Relaxed crystal structures

La9In3C2 (P-3m1), relaxed in r2SCAN+rVV10:
{"group": "P-3m1", "cell": {"a": 7.292, "c": 8.97}, "sites": [["La", "3e", 0.5, 0, 0], ["La", "6i", 0.1699, 0.8301, 0.33], ["In", "1a", 0, 0, 0], ["In", "2d", "1/3", "2/3", 0.6666], ["C", "2d", "1/3", "2/3", 0.1816]]}

LaC6 (P63/mmc), relaxed in r2SCAN+rVV10:
{"group": "P6_3/mmc", "cell": {"a": 4.316, "c": 9.594}, "sites": [["La", "2c", "1/3", "2/3", 0.25], ["C", "12i", 0.3336, 0, 0]]}

LaC6 (P63/mmc), relaxed in PBEsol:
{"group": "P6_3/mmc", "cell": {"a": 4.32, "c": 9.463}, "sites": [["La", "2c", "1/3", "2/3", 0.25], ["C", "12i", 0.3336, 0, 0]]}

LaC9 (P-62m), relaxed in r2SCAN+rVV10:
{"group": "P-62m", "cell": {"a": 7.443, "c": 9.363}, "sites": [["La", "1a", 0, 0, 0], ["La", "3g", 0.338, 0, 0.5], ["C", "12l", 0.2239, 0.112, 0.2458], ["C", "12l", 0.4456, 0.2226, 0.2373], ["C", "12l", 0.5553, 0.1114, 0.2372]]}

LaC9 (P6/mmm), relaxed in r2SCAN+rVV10:
{"group": "P6/mmm", "cell": {"a": 7.445, "c": 9.419}, "sites": [["La", "1a", 0, 0, 0], ["La", "1b", 0, 0, 0.5], ["La", "2d", "1/3", "2/3", 0.5], ["C", "12o", 0.1119, 0.2238, 0.2456], ["C", "12o", 0.2231, 0.4462, 0.2383], ["C", "12o", 0.444, 0.888, 0.2393]]}

La3InC24 (P-6m2), relaxed in r2SCAN+rVV10:
{"group": "P-6m2", "cell": {"a": 4.296, "c": 20.583}, "sites": [["In", "1c", "1/3", "2/3", 0], ["La", "2i", "2/3", "1/3", 0.2646], ["La", "1d", "1/3", "2/3", 0.5], ["C", "12o", 0.3337, 0.0006, 0.146], ["C", "12o", 0.3335, -0.0001, 0.3826]]}

LaC9 (Amm2), relaxed in r2SCAN+rVV10:
{"group": "Amm2", "cell": {"a": 9.283, "b": 4.297, "c": 22.312}, "sites": [["La", "2a", 0, 0, 0], ["La", "2b", 0.5, 0, 0.1151], ["La", "2b", 0.5, 0, 0.436], ["La", "2b", 0.5, 0, 0.7751], ["C", "8f", 0.2508, 0.3328, -0.0021], ["C", "8f", 0.2368, 0.3333, 0.1096], ["C", "8f", 0.2298, 0.3333, 0.2204], ["C", "8f", 0.2322, 0.3334, 0.3308], ["C", "8f", 0.2459, 0.3323, 0.4419], ["C", "8f", 0.25, 0.3323, 0.5541], ["C", "8f", 0.2313, 0.3335, 0.6648], ["C", "8f", 0.2298, 0.3324, 0.7756], ["C", "8f", 0.2341, 0.3341, 0.8864]]}

LaC9 (C2/m), relaxed in r2SCAN+rVV10:
{"group": "C2/m", "cell": {"a": 22.282, "b": 4.296, "c": 10.54, "beta": 119.43}, "sites": [["La", "2a", 0, 0, 0], ["La", "2c", 0, 0, 0.5], ["La", "4i", 0.3286, 0, 0.4885], ["C", "8j", 0.0538, 0.3324, 0.2548], ["C", "8j", 0.1617, 0.3336, 0.2383], ["C", "8j", 0.2674, 0.3331, 0.2174], ["C", "8j", 0.3802, 0.3336, 0.2257], ["C", "8j", 0.4954, 0.3325, 0.2447], ["C", "8j", 0.6098, 0.3318, 0.2539], ["C", "8j", 0.7134, 0.334, 0.2227], ["C", "8j", 0.8229, 0.334, 0.2183], ["C", "8j", 0.937, 0.3335, 0.2324]]}

La7C54 (P-31m), relaxed in r2SCAN+rVV10:
{"group": "P-31m", "cell": {"a": 7.452, "c": 14.2}, "sites": [["La", "1a", 0, 0, 0], ["La", "6k", 0.3343, 0, 0.3289], ["C", "12l", 0.2239, 0.1119, 0.1622], ["C", "12l", 0.4456, 0.2224, 0.1568], ["C", "12l", 0.5554, 0.1113, 0.1571], ["C", "6j", 0.1112, 0.8888, 0.5], ["C", "6j", 0.2222, 0.7778, 0.5], ["C", "6j", 0.4445, 0.5555, 0.5]]}

LaC4 (C2/m), relaxed in r2SCAN+rVV10:
{"group": "C2/m", "cell": {"a": 7.5, "b": 4.284, "c": 7.904, "beta": 95.74}, "sites": [["La", "4i", 0.354, 0, 0.3153], ["C", "4i", 0.0752, 0, 0.4629], ["C", "4g", 0, 0.3333, 0], ["C", "8j", 0.3335, 0.333, 0.0003]]}

La9C56 (C2/m), relaxed in r2SCAN+rVV10:
{"group": "C2/m", "cell": {"a": 14.91, "b": 8.558, "c": 12.372, "beta": 93.68}, "sites": [["La", "2a", 0, 0, 0], ["La", "4i", 0.1826, 0, 0.3821], ["La", "4i", 0.6803, 0, 0.3796], ["La", "8j", 0.4301, 0.2472, 0.3808], ["C", "4i", 0.0383, 0, 0.4767], ["C", "4i", 0.5378, 0, 0.4749], ["C", "8j", 0.2883, 0.2494, 0.476], ["C", "8j", 0.0102, 0.1679, 0.1856], ["C", "8j", 0.1769, 0.1673, 0.1783], ["C", "8j", 0.3428, 0.1665, 0.1764], ["C", "8j", 0.5096, 0.1658, 0.1774], ["C", "8j", 0.6764, 0.1664, 0.1762], ["C", "8j", 0.8425, 0.1672, 0.1773], ["C", "8j", 0.094, 0.0841, 0.1855], ["C", "8j", 0.2598, 0.0833, 0.1773], ["C", "8j", 0.4262, 0.083, 0.1765], ["C", "8j", 0.593, 0.083, 0.1754], ["C", "8j", 0.7594, 0.0832, 0.1761], ["C", "8j", 0.9261, 0.0838, 0.1857]]}

La9C56 (C2/m), relaxed in PBEsol:
{"group": "C2/m", "cell": {"a": 14.917, "b": 8.562, "c": 12.365, "beta": 93.7}, "sites": [["La", "2a", 0, 0, 0], ["La", "4i", 0.1822, 0, 0.3832], ["La", "4i", 0.6815, 0, 0.3831], ["La", "8j", 0.431, 0.249, 0.3826], ["C", "4i", 0.0388, 0, 0.4772], ["C", "4i", 0.5387, 0, 0.4766], ["C", "8j", 0.2888, 0.2497, 0.4767], ["C", "8j", 0.0096, 0.1678, 0.1869], ["C", "8j", 0.1765, 0.1672, 0.1832], ["C", "8j", 0.3425, 0.1664, 0.1825], ["C", "8j", 0.5092, 0.1657, 0.1826], ["C", "8j", 0.676, 0.1664, 0.1829], ["C", "8j", 0.8421, 0.1672, 0.1825], ["C", "8j", 0.0933, 0.084, 0.1872], ["C", "8j", 0.2594, 0.0833, 0.1831], ["C", "8j", 0.4259, 0.0831, 0.1825], ["C", "8j", 0.5927, 0.0831, 0.1824], ["C", "8j", 0.7591, 0.0832, 0.1828], ["C", "8j", 0.9256, 0.0838, 0.187]]}

La9C56 (C2/m), relaxed in r2SCAN+rVV10:
{"group": "C2/m", "cell": {"a": 7.447, "b": 4.274, "c": 46.484, "beta": 92.55}, "sites": [["La", "2a", 0, 0, 0], ["La", "4i", 0.347, 0, 0.1056], ["La", "4i", 0.616, 0, 0.1684], ["La", "4i", 0.2863, 0, 0.2754], ["La", "4i", 0.5555, 0, 0.3383], ["C", "4i", 0.0597, 0, 0.1307], ["C", "4i", 0.904, 0, 0.1433], ["C", "4i", 0.9975, 0, 0.3004], ["C", "4i", 0.8433, 0, 0.3134], ["C", "8j", 0.0159, 0.333, 0.0521], ["C", "8j", 0.3494, 0.3334, 0.0521], ["C", "8j", 0.6822, 0.333, 0.0519], ["C", "8j", 0.9492, 0.3334, 0.2219], ["C", "8j", 0.2827, 0.3332, 0.2221], ["C", "8j", 0.6158, 0.3332, 0.2219], ["C", "8j", 0.8884, 0.3341, 0.3925], ["C", "8j", 0.2218, 0.3337, 0.3927], ["C", "8j", 0.5553, 0.3338, 0.3925], ["C", "8j", 0.0735, 0.3333, 0.4638], ["C", "8j", 0.4069, 0.3333, 0.4638], ["C", "8j", 0.7402, 0.3333, 0.4638]]}

La9C56 (C2/m), relaxed in r2SCAN+rVV10:
{"group": "C2/m", "cell": {"a": 9.917, "b": 4.315, "c": 34.859, "beta": 104.78}, "sites": [["La", "2a", 0, 0, 0], ["La", "4i", 0.5026, 0, 0.1078], ["La", "4i", 0.0065, 0, 0.214], ["La", "4i", 0.5083, 0, 0.3233], ["La", "4i", 0.0131, 0, 0.4266], ["C", "8j", 0.2503, 0.3331, 0.0179], ["C", "8j", 0.2512, 0.1664, 0.0537], ["C", "8j", 0.2519, 0.3333, 0.0895], ["C", "8j", 0.2528, 0.1668, 0.1252], ["C", "8j", 0.2546, 0.3335, 0.1611], ["C", "8j", 0.2567, 0.1669, 0.197], ["C", "8j", 0.2572, 0.3332, 0.2328], ["C", "8j", 0.257, 0.1662, 0.2685], ["C", "8j", 0.2567, 0.3333, 0.3042], ["C", "8j", 0.2579, 0.1669, 0.34], ["C", "8j", 0.2597, 0.3332, 0.3759], ["C", "8j", 0.2644, 0.167, 0.4121], ["C", "8j", 0.2633, 0.3328, 0.4477], ["C", "8j", 0.2592, 0.1658, 0.4831]]}
